Relaxed structures from a DFT study of interstitial Li at the extrinsic stacking fault on (111) in SiC (F-43m)

They can include metastable forms and reference structures, such as a clean host or a free molecule. Learned potentials proposed many of the starting structures, and made any amorphous part.

A guest at one site (C120LiSi120, charge +1), relaxed in r2SCAN:
241
Lattice="9.2414 -5.3355 0 0 10.671 0 0 0 25.1666" pbc="T T T"
Si 7.691 -2.666 0
Si 3.081 -0.068 0.045
Si 6.168 -0.004 0.001
Si 9.235 0.009 0
Si 1.481 2.703 0.045
Si 4.68 2.703 0.045
Si 7.712 2.669 0
Si 3.081 5.344 0.001
Si 6.167 5.345 0
Si 9.234 5.332 0
Si 1.536 7.994 0
Si 4.625 7.994 0
C 4.621 -2.669 1.883
C 7.7 -2.667 1.883
C 0.002 0.002 1.882
C 3.081 -0.006 1.901
C 6.16 0.001 1.882
C 9.24 0.002 1.883
C 1.534 2.672 1.901
C 4.627 2.672 1.901
C 7.703 2.669 1.883
C 3.081 5.334 1.883
C 6.162 5.337 1.883
C 1.54 8.002 1.883
Si 6.161 -3.556 2.519
Si 9.233 -3.559 2.525
Si 4.627 -0.895 2.525
Si 7.702 -0.889 2.517
Si 3.081 1.779 2.522
Si 6.17 1.777 2.525
Si 7.701 4.447 2.517
Si 1.538 4.456 2.525
Si 4.623 4.456 2.525
Si 0 7.115 2.519
Si 3.081 7.115 2.517
Si 1.534 9.776 2.525
C 6.161 -3.557 4.4
C 9.24 -3.557 4.402
C 4.622 -0.89 4.402
C 7.701 -0.889 4.399
C 3.081 1.779 4.399
C 6.163 1.778 4.402
C 1.54 4.449 4.402
C 4.621 4.449 4.402
C 7.701 4.447 4.399
C 0 7.115 4.4
C 3.081 7.114 4.399
C 1.539 9.781 4.402
Si 3.081 -1.779 5.032
Si 6.163 -1.779 5.033
Si 1.539 0.889 5.033
Si 4.622 0.889 5.033
Si 7.703 0.889 5.033
Si -0.001 3.558 5.032
Si 3.081 3.559 5.033
Si 6.162 3.558 5.032
Si 9.24 3.557 5.033
Si 1.54 6.227 5.033
Si 4.621 6.227 5.033
Si 7.7 6.224 5.033
C 7.701 -4.446 6.914
C 3.081 -1.778 6.914
C 6.162 -1.778 6.914
C 1.54 0.89 6.914
C 4.621 0.89 6.914
C 7.702 0.889 6.914
C 0 3.558 6.914
C 3.081 3.557 6.914
C 6.161 3.558 6.914
C 1.54 6.226 6.914
C 4.621 6.226 6.915
C 0 8.893 6.914
Si 4.621 -2.667 7.544
Si 7.701 -2.668 7.544
Si 0 0 7.543
Si 3.081 0 7.543
Si 6.161 0 7.543
Si 1.54 2.668 7.543
Si 4.621 2.668 7.543
Si 7.701 2.668 7.544
Si 0 5.336 7.544
Si 3.081 5.336 7.543
Si 6.161 5.336 7.544
Si 1.54 8.004 7.544
C 4.621 -2.667 9.427
C 7.701 -2.667 9.427
C 0 0.001 9.426
C 3.081 0.001 9.426
C 6.161 0.001 9.426
C 1.54 2.668 9.426
C 4.621 2.668 9.426
C 7.701 2.668 9.427
C 0 5.336 9.427
C 3.081 5.336 9.426
C 6.161 5.336 9.427
C 1.54 8.004 9.427
Si 6.161 -3.557 10.058
Si 1.54 -0.889 10.058
Si 4.621 -0.889 10.058
Si 7.701 -0.889 10.058
Si 0 1.779 10.058
Si 3.081 1.779 10.058
Si 6.161 1.779 10.058
Si 1.54 4.447 10.058
Si 4.621 4.447 10.058
Si 7.701 4.447 10.058
Si 0 7.115 10.058
Si 3.081 7.115 10.058
C 6.161 -3.556 11.95
C 1.54 -0.889 11.95
C 4.621 -0.889 11.95
C 7.701 -0.889 11.95
C 0 1.779 11.95
C 3.081 1.779 11.95
C 6.161 1.779 11.95
C 1.54 4.447 11.95
C 4.621 4.447 11.95
C 7.701 4.447 11.95
C 0 7.115 11.95
C 3.081 7.114 11.95
Si 4.621 -2.667 12.572
Si 7.701 -2.667 12.572
Si 0 0.001 12.572
Si 3.081 0.001 12.573
Si 6.161 0.001 12.572
Si 1.54 2.668 12.573
Si 4.621 2.668 12.573
Si 7.701 2.668 12.572
Si 0 5.336 12.572
Si 3.081 5.336 12.572
Si 6.161 5.336 12.572
Si 1.54 8.004 12.572
C 4.621 -2.667 14.46
C 7.701 -2.667 14.46
C 0 0.001 14.46
C 3.081 0.001 14.461
C 6.161 0.001 14.46
C 1.54 2.668 14.461
C 4.621 2.668 14.461
C 7.701 2.669 14.46
C 0 5.336 14.46
C 3.081 5.336 14.46
C 6.161 5.336 14.46
C 1.54 8.004 14.46
Si 7.701 -4.445 15.087
Si 3.081 -1.778 15.088
Si 6.161 -1.778 15.087
Si 1.54 0.89 15.088
Si 4.621 0.89 15.088
Si 7.701 0.89 15.087
Si 0 3.558 15.088
Si 3.081 3.558 15.088
Si 6.161 3.558 15.088
Si 1.54 6.225 15.087
Si 4.621 6.225 15.087
Si 0 8.893 15.087
C 7.702 -4.445 16.983
C 3.081 -1.778 16.984
C 6.16 -1.778 16.983
C 1.54 0.89 16.985
C 4.621 0.89 16.985
C 7.701 0.89 16.983
C 0 3.558 16.984
C 3.081 3.558 16.985
C 6.161 3.558 16.984
C 1.54 6.225 16.983
C 4.621 6.225 16.983
C 0.001 8.893 16.983
Si 4.621 -2.668 17.601
Si 7.7 -2.666 17.601
Si 0 0 17.601
Si 3.081 0 17.602
Si 6.162 0 17.601
Si 9.24 0.001 17.601
Si 1.54 2.669 17.602
Si 4.621 2.669 17.602
Si 7.702 2.669 17.601
Si 3.081 5.337 17.601
Si 6.162 5.337 17.601
Si 1.54 8.003 17.601
C 7.699 -2.665 19.493
C 0 0.001 19.495
C 3.081 -0.001 19.498
C 6.161 0.001 19.495
C 9.239 0.002 19.493
C 1.539 2.669 19.498
C 4.622 2.669 19.498
C 7.704 2.67 19.493
C 3.081 5.337 19.495
C 6.164 5.338 19.493
C 1.54 8.001 19.493
C 4.621 8.001 19.493
Si 6.161 -3.556 20.117
Si 9.235 -3.555 20.108
Si 4.623 -0.895 20.108
Si 7.701 -0.888 20.117
Si 3.08 1.779 20.108
Si 6.168 1.781 20.108
Si 7.701 4.447 20.117
Si 1.536 4.452 20.108
Si 4.625 4.452 20.108
Si 0 7.115 20.117
Si 3.081 7.115 20.117
Si 1.538 9.776 20.108
C 6.161 -3.556 22.011
C 9.224 -3.553 22.004
C 4.627 -0.905 22.004
C 7.702 -0.889 22.013
C 3.081 1.779 22.01
C 6.178 1.782 22.004
C 7.7 4.446 22.013
C 1.529 4.46 22.004
C 4.632 4.46 22.004
C 0 7.115 22.011
C 3.081 7.116 22.013
C 1.534 9.766 22.004
Si 6.169 -1.786 22.64
Si 9.238 -1.776 22.639
Si 1.481 0.856 22.591
Si 4.68 0.856 22.591
Si 7.712 0.887 22.64
Si 9.234 3.55 22.64
Si 3.081 3.626 22.591
Si 6.164 3.56 22.639
Si 1.537 6.236 22.64
Si 4.624 6.236 22.64
Si 7.691 6.223 22.64
Si 3.081 8.889 22.639
Li 3.081 1.779 23.901
C 7.705 -4.441 24.53
C 6.156 -1.777 24.53
C 9.224 -1.768 24.531
C 1.538 0.888 24.532
C 4.623 0.888 24.533
C 7.698 0.894 24.53
C 3.081 3.56 24.532
C 6.178 3.567 24.531
C 1.538 6.221 24.53
C 4.623 6.22 24.53
C 0.005 8.894 24.53
C 3.081 8.873 24.531

A guest at one site (C120LiSi120, charge +1), relaxed in r2SCAN:
241
Lattice="9.2414 -5.3355 0 0 10.671 0 0 0 25.1666" pbc="T T T"
C 7.641 -2.632 1.852
C 0.013 0.008 1.886
C 3.068 0.008 1.886
C 6.152 0.012 1.876
C 9.237 -0.012 1.876
C 1.541 2.654 1.886
C 4.681 2.703 1.852
C 7.715 2.671 1.876
C 3.086 5.323 1.876
C 6.171 5.347 1.876
C 1.541 7.935 1.852
C 4.607 8.007 1.876
Si 9.121 -3.486 2.456
Si 4.619 -0.887 2.511
Si 7.686 -0.867 2.508
Si 3.202 1.849 2.456
Si 6.188 1.783 2.508
Si 9.231 1.755 2.508
Si 1.541 4.445 2.511
Si 7.704 4.449 2.511
Si 4.637 4.468 2.508
Si 3.091 7.091 2.508
Si 6.135 7.118 2.508
Si 1.541 9.643 2.456
Li 1.54 0.89 3.141
C 6.162 -3.555 4.393
C 1.541 -0.876 4.386
C 4.622 -0.889 4.395
C 7.701 -0.889 4.393
C 0.011 1.773 4.386
C 3.07 1.773 4.386
C 6.161 1.781 4.393
C 1.541 4.448 4.395
C 4.622 4.446 4.393
C 7.701 4.447 4.395
C 0.001 7.115 4.393
C 3.08 7.115 4.393
Si 3.086 -1.778 5.028
Si 6.162 -1.778 5.029
Si 4.624 0.886 5.028
Si 7.702 0.89 5.03
Si 0.002 3.563 5.028
Si 3.079 3.563 5.028
Si 6.161 3.558 5.029
Si 9.237 3.558 5.028
Si 1.541 6.226 5.029
Si 4.621 6.226 5.03
Si 7.699 6.222 5.028
Si 1.541 0.89 5.177
C 7.703 -4.445 6.912
C 3.08 -1.776 6.912
C 6.162 -1.778 6.911
C 4.619 0.89 6.912
C 7.701 0.89 6.911
C 0.001 3.557 6.912
C 3.08 3.557 6.912
C 6.161 3.558 6.911
C 1.541 6.227 6.911
C 4.621 6.226 6.911
C 0.001 8.895 6.912
C 1.54 0.89 6.987
Si 4.623 -2.668 7.545
Si 7.701 -2.666 7.546
Si 6.163 0 7.545
Si 4.622 2.669 7.546
Si 7.7 2.668 7.545
Si 0 5.339 7.545
Si 3.081 5.339 7.545
Si 6.16 5.336 7.545
Si 1.541 8.004 7.546
Si 3.098 -0.009 7.569
Si 1.541 2.689 7.569
Si 9.225 5.327 7.569
C 4.621 -2.667 9.427
C 7.702 -2.667 9.427
C 3.085 -0.001 9.44
C 6.162 0.001 9.427
C 1.541 2.673 9.44
C 4.621 2.669 9.427
C 7.701 2.669 9.427
C 0.001 5.337 9.427
C 3.081 5.337 9.427
C 6.161 5.336 9.427
C 9.238 5.334 9.44
C 1.541 8.005 9.427
Si 6.161 -3.557 10.063
Si 9.239 -3.555 10.069
Si 4.625 -0.891 10.069
Si 7.702 -0.888 10.063
Si 3.083 1.781 10.069
Si 6.161 1.779 10.063
Si 4.621 4.448 10.063
Si 7.697 4.445 10.069
Si 1.541 4.452 10.069
Si 0 7.115 10.063
Si 3.081 7.115 10.063
Si 1.541 9.78 10.069
C 6.161 -3.557 11.952
C 1.541 -0.889 11.955
C 4.623 -0.889 11.955
C 7.702 -0.888 11.952
C 0 1.779 11.955
C 3.081 1.779 11.955
C 6.161 1.779 11.952
C 1.541 4.449 11.955
C 4.621 4.447 11.952
C 7.7 4.446 11.955
C 0 7.115 11.952
C 3.081 7.115 11.952
Si 4.622 -2.668 12.58
Si 7.701 -2.667 12.58
Si 0 0 12.581
Si 3.082 0 12.581
Si 6.162 0.001 12.58
Si 1.541 2.669 12.581
Si 4.622 2.669 12.58
Si 7.701 2.668 12.58
Si 0 5.337 12.58
Si 3.081 5.337 12.58
Si 6.16 5.336 12.58
Si 1.541 8.003 12.58
C 4.621 -2.668 14.464
C 7.701 -2.667 14.463
C 0 0 14.464
C 3.081 0 14.464
C 6.162 0.001 14.464
C 1.541 2.669 14.464
C 4.621 2.669 14.463
C 7.702 2.668 14.464
C 0 5.336 14.464
C 3.081 5.336 14.464
C 6.161 5.336 14.464
C 1.541 8.003 14.463
Si 7.701 -4.446 15.095
Si 3.081 -1.778 15.095
Si 6.161 -1.778 15.095
Si 1.541 0.89 15.095
Si 4.621 0.89 15.095
Si 7.702 0.89 15.096
Si 0 3.558 15.095
Si 3.081 3.558 15.095
Si 6.161 3.558 15.095
Si 1.541 6.225 15.095
Si 4.621 6.225 15.096
Si 0 8.893 15.095
C 7.701 -4.446 16.987
C 3.081 -1.778 16.987
C 6.161 -1.778 16.987
C 1.541 0.89 16.986
C 4.621 0.89 16.987
C 7.702 0.89 16.988
C 0 3.557 16.987
C 3.081 3.557 16.987
C 6.161 3.558 16.987
C 1.541 6.225 16.987
C 4.621 6.225 16.988
C 0 8.893 16.987
Si 4.621 -2.667 17.61
Si 7.701 -2.667 17.609
Si 0.001 0.001 17.609
Si 3.081 0.001 17.609
Si 6.161 0 17.61
Si 1.541 2.668 17.609
Si 4.621 2.668 17.61
Si 7.702 2.668 17.61
Si 0 5.336 17.61
Si 3.081 5.336 17.61
Si 6.161 5.336 17.61
Si 1.541 8.004 17.609
C 4.621 -2.667 19.499
C 7.701 -2.667 19.499
C 0.001 0.001 19.497
C 3.08 0.001 19.497
C 6.161 0.001 19.499
C 1.541 2.668 19.497
C 4.621 2.668 19.499
C 7.702 2.668 19.499
C 0 5.336 19.499
C 3.081 5.336 19.499
C 6.161 5.336 19.499
C 1.541 8.004 19.499
Si 6.161 -3.557 20.121
Si 1.541 -0.889 20.12
Si 4.62 -0.888 20.119
Si 7.702 -0.889 20.121
Si 0 1.779 20.12
Si 3.081 1.779 20.12
Si 6.161 1.779 20.121
Si 1.541 4.446 20.119
Si 4.621 4.447 20.121
Si 7.703 4.447 20.119
Si 0 7.114 20.121
Si 3.081 7.114 20.121
C 6.161 -3.556 22.013
C 1.541 -0.888 22.012
C 4.619 -0.887 22.011
C 7.701 -0.889 22.013
C 0.001 1.779 22.012
C 3.081 1.779 22.012
C 6.162 1.78 22.013
C 1.541 4.444 22.011
C 4.622 4.447 22.013
C 7.704 4.448 22.011
C 0.001 7.114 22.013
C 3.081 7.114 22.013
Si 7.702 -4.445 22.631
Si 3.08 -1.777 22.631
Si 6.158 -1.776 22.629
Si 1.541 0.89 22.631
Si 4.62 0.89 22.631
Si 7.702 0.89 22.634
Si 0 3.557 22.631
Si 3.081 3.557 22.631
Si 6.165 3.56 22.629
Si 1.541 6.221 22.629
Si 4.621 6.225 22.634
Si 0.001 8.894 22.631
C 7.703 -4.443 24.528
C 6.151 -1.772 24.52
C 9.24 -1.78 24.528
C 1.541 0.89 24.526
C 4.62 0.893 24.528
C 7.701 0.89 24.528
C 3.083 3.555 24.528
C 6.171 3.563 24.52
C 1.541 6.214 24.52
C 4.621 6.225 24.528
C 0.003 8.893 24.528
C 3.078 8.893 24.528
Si 7.687 -2.659 25.125
Si 0.003 0.002 25.147
Si 3.078 0.002 25.146
Si 6.159 0.005 25.148
Si 9.239 -0.003 25.148
Si 1.541 2.665 25.146
Si 4.635 2.677 25.125
Si 7.706 2.668 25.148
Si 3.083 5.333 25.148
Si 6.163 5.34 25.148
Si 1.541 7.987 25.125
Si 4.617 8.004 25.148

A guest at one site (C120LiSi120, charge +1), relaxed in r2SCAN:
241
Lattice="9.2414 -5.3355 0 0 10.671 0 0 0 25.1666" pbc="T T T"
Li 1.541 0.89 1.249
C 7.684 -2.657 1.879
C 3.083 -0.001 1.881
C 6.158 0.005 1.878
C 9.24 -0.004 1.878
C 1.541 2.671 1.881
C 4.639 2.679 1.879
C 7.707 2.669 1.878
C 3.083 5.331 1.878
C 6.165 5.341 1.878
C 9.239 5.335 1.881
C 1.541 7.984 1.879
C 4.616 8.005 1.878
Si 4.628 -0.893 2.515
Si 7.695 -0.88 2.515
Si 6.172 1.78 2.515
Si 9.237 1.77 2.515
Si 7.694 4.443 2.515
Si 1.541 4.455 2.515
Si 4.627 4.456 2.515
Si 3.085 7.105 2.515
Si 6.151 7.116 2.515
Si 9.183 -3.522 2.56
Si 3.14 1.814 2.56
Si 1.541 9.714 2.56
C 6.16 -3.556 4.398
C 9.236 -3.553 4.416
C 4.62 -0.888 4.397
C 7.7 -0.887 4.398
C 3.087 1.783 4.416
C 6.163 1.78 4.398
C 1.541 4.445 4.397
C 4.622 4.448 4.398
C 7.703 4.448 4.397
C 0 7.113 4.398
C 3.081 7.113 4.398
C 1.541 9.776 4.416
Si 6.162 -1.778 5.032
Si 9.239 -1.769 5.04
Si 1.541 0.89 5.037
Si 4.63 0.888 5.04
Si 7.702 0.89 5.034
Si 3.083 3.567 5.04
Si 6.161 3.558 5.032
Si 9.235 3.551 5.04
Si 1.541 6.226 5.032
Si 4.621 6.226 5.034
Si 7.693 6.223 5.04
Si 3.087 8.887 5.04
C 7.7 -4.446 6.917
C 3.082 -1.779 6.917
C 6.161 -1.778 6.913
C 1.541 0.89 6.914
C 4.623 0.889 6.917
C 7.701 0.89 6.914
C 0 3.56 6.917
C 3.081 3.56 6.917
C 6.161 3.558 6.913
C 9.24 3.557 6.917
C 1.541 6.225 6.913
C 4.621 6.226 6.914
Si 4.623 -2.668 7.548
Si 7.701 -2.666 7.547
Si -0.001 0 7.547
Si 3.082 0 7.547
Si 6.163 0 7.548
Si 1.541 2.67 7.547
Si 4.622 2.669 7.547
Si 7.7 2.668 7.548
Si 0 5.338 7.548
Si 3.081 5.338 7.548
Si 6.16 5.335 7.548
Si 1.541 8.003 7.547
C 4.621 -2.667 9.428
C 7.701 -2.667 9.427
C 0 0.001 9.427
C 3.081 0.001 9.427
C 6.162 0 9.428
C 1.541 2.669 9.427
C 4.621 2.669 9.427
C 7.701 2.668 9.428
C 0 5.337 9.428
C 3.081 5.337 9.428
C 6.161 5.336 9.428
C 1.541 8.004 9.427
Si 6.161 -3.556 10.062
Si 1.541 -0.889 10.062
Si 4.621 -0.889 10.062
Si 7.702 -0.888 10.062
Si 0 1.779 10.062
Si 3.081 1.779 10.062
Si 6.161 1.779 10.062
Si 1.541 4.447 10.062
Si 4.621 4.447 10.062
Si 7.701 4.447 10.062
Si 0 7.115 10.062
Si 3.081 7.115 10.062
C 6.161 -3.556 11.951
C 1.541 -0.888 11.951
C 4.621 -0.888 11.951
C 7.702 -0.889 11.951
C 0 1.779 11.951
C 3.081 1.779 11.951
C 6.161 1.779 11.951
C 1.541 4.447 11.951
C 4.621 4.447 11.951
C 7.702 4.447 11.951
C 0 7.115 11.951
C 3.081 7.115 11.951
Si 4.621 -2.667 12.576
Si 7.702 -2.667 12.576
Si 0 0.001 12.576
Si 3.081 0.001 12.576
Si 6.161 0.001 12.576
Si 1.541 2.668 12.576
Si 4.621 2.668 12.576
Si 7.701 2.669 12.576
Si 0 5.336 12.576
Si 3.081 5.336 12.576
Si 6.161 5.336 12.576
Si 1.541 8.004 12.576
C 4.621 -2.667 14.461
C 7.702 -2.667 14.461
C 0 0.001 14.461
C 3.081 0.001 14.461
C 6.161 0.001 14.461
C 1.541 2.668 14.461
C 4.621 2.668 14.461
C 7.702 2.669 14.461
C 0 5.336 14.461
C 3.081 5.336 14.461
C 6.161 5.336 14.461
C 1.541 8.004 14.461
Si 7.702 -4.446 15.091
Si 3.081 -1.778 15.091
Si 6.161 -1.778 15.091
Si 1.541 0.89 15.091
Si 4.621 0.89 15.091
Si 7.702 0.89 15.091
Si 0 3.558 15.091
Si 3.081 3.558 15.091
Si 6.161 3.558 15.091
Si 1.541 6.226 15.091
Si 4.621 6.225 15.091
Si 0 8.893 15.091
C 7.702 -4.446 16.985
C 3.081 -1.778 16.985
C 6.161 -1.778 16.985
C 1.541 0.89 16.985
C 4.621 0.89 16.985
C 7.702 0.89 16.985
C 0.001 3.558 16.985
C 3.081 3.558 16.985
C 6.161 3.558 16.985
C 1.541 6.226 16.985
C 4.621 6.225 16.985
C 0.001 8.893 16.985
Si 4.621 -2.667 17.605
Si 7.702 -2.667 17.605
Si 0 0.001 17.605
Si 3.081 0.001 17.605
Si 6.161 0.001 17.605
Si 1.541 2.668 17.605
Si 4.621 2.668 17.605
Si 7.702 2.669 17.605
Si 0 5.336 17.605
Si 3.081 5.336 17.605
Si 6.161 5.336 17.605
Si 1.541 8.004 17.605
C 4.62 -2.667 19.495
C 7.701 -2.667 19.497
C 0.001 0.001 19.497
C 3.081 0.001 19.497
C 6.161 0.001 19.495
C 1.541 2.668 19.497
C 4.621 2.669 19.497
C 7.702 2.669 19.495
C 0 5.336 19.495
C 3.081 5.336 19.495
C 6.162 5.337 19.495
C 1.541 8.004 19.497
Si 6.16 -3.556 20.116
Si 1.541 -0.889 20.116
Si 4.622 -0.889 20.116
Si 7.7 -0.888 20.116
Si 0 1.779 20.116
Si 3.081 1.779 20.116
Si 6.163 1.78 20.116
Si 1.541 4.448 20.116
Si 4.622 4.448 20.116
Si 7.701 4.447 20.116
Si 0 7.113 20.116
Si 3.081 7.113 20.116
C 6.159 -3.555 22.008
C 1.541 -0.89 22.013
C 4.622 -0.889 22.01
C 7.699 -0.887 22.008
C -0.001 1.78 22.013
C 3.082 1.78 22.013
C 6.164 1.781 22.008
C 1.541 4.447 22.01
C 4.624 4.448 22.008
C 7.701 4.447 22.01
C 0.001 7.112 22.008
C 3.081 7.112 22.008
Si 6.161 -1.778 22.632
Si 9.237 -1.773 22.623
Si 1.541 0.89 22.623
Si 4.628 0.891 22.623
Si 7.702 0.89 22.632
Si 3.085 3.563 22.623
Si 6.161 3.558 22.632
Si 9.24 3.552 22.623
Si 1.541 6.226 22.632
Si 4.621 6.226 22.632
Si 7.695 6.227 22.623
Si 3.083 8.887 22.623
C 6.163 -1.778 24.528
C 9.231 -1.765 24.518
C 1.541 0.89 24.525
C 4.638 0.893 24.518
C 7.702 0.89 24.526
C 9.236 3.542 24.518
C 3.092 3.571 24.518
C 6.16 3.557 24.528
C 1.541 6.227 24.528
C 4.621 6.226 24.526
C 7.685 6.229 24.518
C 3.087 8.877 24.518
Si 3.14 -0.033 25.106
Si 1.541 2.737 25.106
Si 9.183 5.302 25.106
Si 7.698 -2.665 25.154
Si 6.172 -0.002 25.155
Si 9.239 0.011 25.155
Si 4.625 2.671 25.154
Si 7.694 2.661 25.155
Si 3.084 5.347 25.155
Si 6.151 5.334 25.155
Si 1.541 8 25.154
Si 4.629 7.996 25.155

A guest at one site (C120LiSi120, charge +1), relaxed in r2SCAN:
241
Lattice="9.2414 -5.3355 0 0 10.671 0 0 0 25.1666" pbc="T T T"
Si 4.621 -2.667 -0.002
Si 7.701 -2.668 -0.002
Si 3.08 -0.002 0.004
Si 6.165 -0.002 0.004
Si 1.538 2.67 0.004
Si 4.623 2.67 0.004
Si 7.701 2.668 -0.002
Si 0 5.336 -0.002
Si 3.08 5.341 0.005
Si 6.16 5.336 -0.002
Si 9.237 5.334 0.004
Si 1.54 8.004 -0.002
C 4.621 -2.667 1.882
C 7.701 -2.667 1.882
C 3.08 0 1.885
C 6.163 0 1.885
C 1.54 2.669 1.885
C 4.621 2.669 1.885
C 7.701 2.668 1.882
C 0 5.336 1.882
C 3.08 5.338 1.885
C 6.16 5.336 1.882
C 9.239 5.335 1.885
C 1.54 8.004 1.882
Si 6.161 -3.556 2.511
Si 1.539 -0.889 2.513
Si 4.621 -0.889 2.513
Si 7.702 -0.889 2.513
Si -0.001 1.779 2.513
Si 3.08 1.779 2.513
Si 6.162 1.779 2.513
Si 1.54 4.448 2.513
Si 4.621 4.448 2.513
Si 7.7 4.446 2.513
Si 0 7.115 2.511
Si 3.08 7.116 2.513
C 6.161 -3.556 4.396
C 1.54 -0.889 4.397
C 4.621 -0.889 4.397
C 7.702 -0.889 4.397
C 0 1.779 4.397
C 3.08 1.779 4.397
C 6.161 1.779 4.397
C 1.54 4.447 4.397
C 4.62 4.447 4.397
C 7.7 4.446 4.397
C 0 7.115 4.396
C 3.08 7.116 4.397
Si 7.701 -4.446 5.023
Si 3.08 -1.777 5.024
Si 6.161 -1.778 5.023
Si 1.54 0.89 5.024
Si 4.621 0.89 5.024
Si 7.701 0.89 5.023
Si 0 3.557 5.024
Si 3.08 3.558 5.024
Si 6.16 3.557 5.024
Si 1.54 6.226 5.023
Si 4.621 6.226 5.023
Si -0.001 8.893 5.023
C 7.701 -4.446 6.91
C 3.08 -1.777 6.911
C 6.161 -1.778 6.91
C 1.54 0.89 6.911
C 4.62 0.89 6.911
C 7.701 0.89 6.91
C 0 3.557 6.911
C 3.08 3.558 6.911
C 6.16 3.557 6.911
C 1.54 6.226 6.91
C 4.62 6.226 6.911
C 0 8.893 6.91
Si 4.62 -2.667 7.534
Si 7.701 -2.667 7.534
Si 0 0.001 7.534
Si 3.08 0.001 7.535
Si 6.161 0.001 7.534
Si 1.54 2.668 7.535
Si 4.62 2.668 7.535
Si 7.701 2.668 7.534
Si 0 5.336 7.534
Si 3.08 5.336 7.534
Si 6.161 5.336 7.534
Si 1.54 8.004 7.534
C 4.62 -2.667 9.423
C 7.701 -2.667 9.423
C 0 0.001 9.423
C 3.08 0.001 9.425
C 6.16 0.001 9.423
C 1.54 2.668 9.425
C 4.62 2.668 9.425
C 7.7 2.669 9.423
C 0 5.336 9.423
C 3.08 5.336 9.423
C 6.161 5.336 9.423
C 1.54 8.004 9.423
Si 6.161 -3.556 10.047
Si 7.7 -0.888 10.049
Si 7.702 4.447 10.049
Si 0 7.115 10.047
Si 3.08 7.114 10.049
Si 1.54 -0.888 10.05
Si 4.62 -0.888 10.05
Si 0 1.779 10.05
Si 3.08 1.779 10.052
Si 6.161 1.779 10.05
Si 1.54 4.447 10.05
Si 4.62 4.447 10.05
C 6.161 -3.556 11.941
C 1.54 -0.889 11.948
C 4.62 -0.889 11.948
C 7.7 -0.888 11.946
C 0 1.78 11.948
C 6.161 1.78 11.948
C 1.54 4.447 11.948
C 4.621 4.447 11.948
C 7.702 4.448 11.946
C 0 7.115 11.941
C 3.08 7.113 11.946
C 3.08 1.779 11.953
Si 7.698 -2.667 12.56
Si 0 0.001 12.566
Si 3.08 -0.001 12.566
Si 6.16 0.001 12.566
Si 9.24 0.003 12.56
Si 1.539 2.669 12.566
Si 4.622 2.669 12.566
Si 7.704 2.668 12.56
Si 3.08 5.335 12.566
Si 6.162 5.339 12.56
Si 1.539 8.002 12.56
Si 4.622 8.002 12.56
C 7.695 -2.666 14.451
C 0.002 0.002 14.461
C 3.08 -0.004 14.465
C 6.159 0.002 14.461
C 9.237 0.006 14.451
C 1.536 2.671 14.465
C 4.625 2.671 14.465
C 7.707 2.669 14.451
C 3.08 5.334 14.461
C 6.165 5.341 14.451
C 1.537 7.998 14.451
C 4.623 7.998 14.451
Si 7.703 -4.442 15.083
Si 6.156 -1.778 15.083
Si 9.225 -1.769 15.061
Si 1.54 0.89 15.085
Si 4.621 0.89 15.085
Si 7.699 0.894 15.083
Si 3.08 3.558 15.085
Si 6.177 3.567 15.061
Si 1.538 6.221 15.083
Si 4.623 6.221 15.083
Si 0.004 8.893 15.083
Si 3.08 8.875 15.061
C 7.71 -4.434 16.982
C 6.146 -1.776 16.982
C 9.18 -1.742 16.959
C 1.553 0.897 16.995
C 4.608 0.897 16.995
C 7.692 0.902 16.982
C 3.08 3.543 16.995
C 6.222 3.593 16.959
C 1.534 6.211 16.982
C 4.626 6.211 16.982
C 3.08 8.823 16.959
C 0.015 8.895 16.982
Si 7.674 -2.663 17.614
Si 3.08 -0.139 17.559
Si 0.002 0.002 17.616
Si 6.159 0.002 17.616
Si 9.225 0.022 17.614
Si 1.419 2.738 17.559
Si 4.742 2.738 17.559
Si 7.728 2.672 17.614
Si 3.08 5.334 17.616
Si 6.177 5.358 17.614
Si 1.53 7.979 17.614
Si 4.631 7.979 17.614
Li 3.08 1.779 18.247
C 9.24 -5.335 19.5
C 4.619 -2.667 19.498
C 7.701 -2.666 19.498
C 3.08 0.013 19.49
C 6.162 0 19.5
C 9.24 0 19.498
C 1.551 2.662 19.49
C 4.61 2.662 19.49
C 7.701 2.67 19.498
C 3.08 5.337 19.5
C 6.162 5.335 19.498
C 1.541 8.004 19.498
Si 6.161 -3.556 20.135
Si 9.239 -3.56 20.133
Si 4.625 -0.889 20.133
Si 7.701 -0.889 20.135
Si 6.164 1.775 20.133
Si 7.701 4.447 20.135
Si 1.542 4.451 20.133
Si 4.619 4.451 20.133
Si 0 7.115 20.135
Si 3.08 7.115 20.135
Si 1.535 9.782 20.133
Si 3.08 1.779 20.282
C 6.161 -3.556 22.017
C 1.541 -0.887 22.017
C 4.62 -0.887 22.017
C 7.702 -0.889 22.017
C 0.002 1.779 22.017
C 6.159 1.779 22.017
C 1.541 4.446 22.017
C 4.62 4.446 22.017
C 7.7 4.447 22.017
C 0 7.115 22.017
C 3.08 7.116 22.017
C 3.08 1.779 22.092
Si 3.08 -1.778 22.652
Si 6.163 -1.779 22.651
Si 1.523 0.88 22.675
Si 4.638 0.88 22.675
Si 7.703 0.889 22.651
Si -0.001 3.558 22.652
Si 3.08 3.578 22.675
Si 6.161 3.558 22.652
Si 9.24 3.557 22.651
Si 1.54 6.227 22.651
Si 4.621 6.227 22.651
Si 7.699 6.224 22.651
C 7.701 -4.446 24.533
C 3.08 -1.777 24.534
C 6.161 -1.778 24.533
C 1.536 0.888 24.546
C 4.625 0.888 24.546
C 7.701 0.89 24.533
C 0 3.558 24.534
C 3.08 3.562 24.546
C 6.161 3.558 24.534
C 1.54 6.226 24.533
C 4.62 6.226 24.533
C -0.001 8.893 24.533
